Relaxed surfaces of Th4TiN5 (Immm)

Miller indices refer to the conventional cell with roughly a = 3.9 Å, b = 3.6 Å, c = 23.3 Å. A slab's termination, or an adsorbate's site, needn't be the most stable one. Unless it was free, the lattice is the bulk crystal's, which may come from another functional.

A (001) slab (5 N, 4 Th and 1 Ti atoms), relaxed in r2SCAN:
10
Lattice="3.5657 0 0 0 3.85 0 0 0 24.789" pbc="T T F"
Th 0 0 7.903
N 1.783 1.925 8.033
N 0 0 10.181
Th 1.783 1.925 10.48
Ti 0 0 12.395
N 0 1.925 12.395
Th 1.783 1.925 14.309
N 0 0 14.608
N 1.783 1.925 16.756
Th 0 0 16.886

A (110) slab (40 N, 32 Th and 8 Ti atoms), relaxed in r2SCAN:
80
Lattice="10.495 0 0 -2.6238 11.6828 0 0 0 26.0842" pbc="T T F"
N 1.014 -0.001 8.133
Ti 0.162 11.681 8.923
Ti 8.044 0.001 9.07
N 7.983 2.075 9.109
N 5.363 9.599 9.108
Th 0.331 1.905 9.168
Th 5.506 1.979 9.228
N 2.793 2.14 9.222
Th 8.188 4.548 9.241
N 0.165 9.553 9.224
Th 2.887 9.705 9.227
Th 8.199 9.779 9.168
N 5.636 4.529 9.273
N 0.372 4.571 9.303
Th 2.949 4.566 9.27
Th 0.321 7.122 9.259
Th 5.565 7.132 9.251
N 8.258 7.106 9.3
N 3.008 7.162 9.274
N 4.248 0.002 10.308
N 6.756 11.681 10.419
N 3.06 4.448 11.595
N 8.312 4.471 11.569
N 0.433 7.227 11.584
N 5.691 7.22 11.58
Ti 0.352 0 11.748
Ti 5.639 0 11.69
Th 8.282 1.922 11.749
N 0.389 2.1 11.665
N 5.646 2.103 11.656
N 3.02 9.58 11.654
N 8.262 9.583 11.667
Th 3.032 1.891 11.752
Th 0.44 4.56 11.811
Th 5.689 4.568 11.809
Th 3.065 7.119 11.813
Th 8.31 7.12 11.807
Th 0.406 9.792 11.751
Th 5.66 9.761 11.75
N 7.069 -0.001 13.031
N 1.807 0.001 13.053
Ti 8.524 0 14.336
Th 0.592 1.922 14.334
Th 5.845 1.891 14.333
Th 3.187 4.564 14.271
Th 8.437 4.563 14.278
Th 0.563 7.115 14.275
Th 5.812 7.123 14.273
Th -2.03 9.761 14.335
Th 3.22 9.792 14.332
Ti 3.237 0 14.395
N 3.232 2.103 14.43
N 8.485 2.099 14.417
N 0.605 9.58 14.428
N 5.863 9.583 14.42
N 0.561 4.463 14.504
N 5.819 4.456 14.5
N 3.192 7.235 14.489
N 8.435 7.212 14.515
N 9.991 0.001 15.665
N 2.004 11.681 15.776
N 3.244 4.521 16.81
Th 0.687 4.551 16.833
Th 5.931 4.561 16.825
N 8.489 4.576 16.784
Th 3.303 7.117 16.814
N 5.88 7.112 16.782
Th 8.559 7.135 16.843
N 0.615 7.154 16.812
Th 8.548 1.904 16.917
Th 3.364 1.978 16.857
N 6.087 2.13 16.86
N 3.458 9.543 16.862
Th 0.746 9.704 16.856
Th 5.921 9.778 16.916
Ti 0.832 -0.001 17.015
N 0.889 2.084 16.976
N -1.731 9.608 16.976
Ti 6.09 0.002 17.161
N 7.862 0.001 17.951

A (112) slab (40 N, 32 Th and 8 Ti atoms), relaxed in r2SCAN:
80
Lattice="10.495 0 0 -0.2009 11.9722 0 0 0 25.8313" pbc="T T F"
Ti 0.034 0.358 7.794
Th 7.685 1.86 8.386
Th 2.943 1.984 8.355
N -0.011 2.101 8.418
N 5.226 2.352 8.443
Th 0.098 4.437 8.92
N 2.78 4.272 8.981
N 8.003 4.28 8.958
Th 5.43 4.558 9.005
N 0.997 11.585 9.015
N 6.337 11.714 9.205
N 0.128 6.919 9.545
Th 2.776 6.922 9.536
Th 7.993 6.926 9.569
N 5.329 7.088 9.565
N 2.661 9.239 10.031
N 7.906 9.24 10.039
Th 0.099 9.42 9.975
Th 5.355 9.562 9.996
Ti 7.946 11.264 10.095
Ti 2.536 11.258 10.266
N 2.788 1.509 10.633
N 8.094 1.521 10.693
Th 5.453 1.226 10.77
Th 0.204 1.295 10.787
N 0.21 3.839 11.159
N 5.454 3.798 11.245
Th 2.865 3.871 11.438
Th 8.091 3.87 11.426
N 9.302 11.147 11.578
N 4.025 11.161 11.592
N 2.861 6.5 11.836
N 8.143 6.552 11.876
Th 0.248 6.352 12.008
Th 5.503 6.385 12.008
N 0.201 8.787 12.383
N 5.448 8.811 12.385
Th 2.852 8.948 12.563
Th 8.105 9.001 12.59
Ti 0.259 10.84 12.842
Ti 5.39 10.818 12.99
Th 8.24 0.684 13.241
Th 2.998 0.738 13.269
N 0.402 0.875 13.446
N 5.649 0.898 13.449
Th 0.347 3.301 13.823
Th 5.603 3.333 13.823
N 8.202 3.134 13.956
N 2.99 3.186 13.995
N 1.624 10.497 14.24
N 6.842 10.511 14.254
Th 2.985 5.815 14.394
Th 8.255 5.815 14.405
N 0.396 5.887 14.586
N 5.641 5.847 14.672
Th 5.647 8.391 15.045
N 8.251 8.164 15.138
Th 0.397 8.46 15.062
N 3.062 8.176 15.198
Ti 3.113 10.4 15.565
Ti 8.198 10.394 15.736
Th 0.495 0.124 15.835
N 3.189 0.447 15.8
N 8.439 0.446 15.792
Th 5.751 0.266 15.856
N 0.521 2.597 16.266
Th 3.074 2.764 16.295
N 5.722 2.766 16.287
Th 8.352 2.76 16.262
N 9.808 9.943 16.626
Th 0.42 5.128 16.826
N 4.653 10.073 16.817
Th 5.752 5.249 16.912
N 3.071 5.413 16.851
N 8.342 5.406 16.873
N 0.624 7.334 17.388
N 5.861 7.584 17.413
Th 8.661 7.825 17.446
Th 2.907 7.702 17.476
Ti 5.816 9.328 18.038
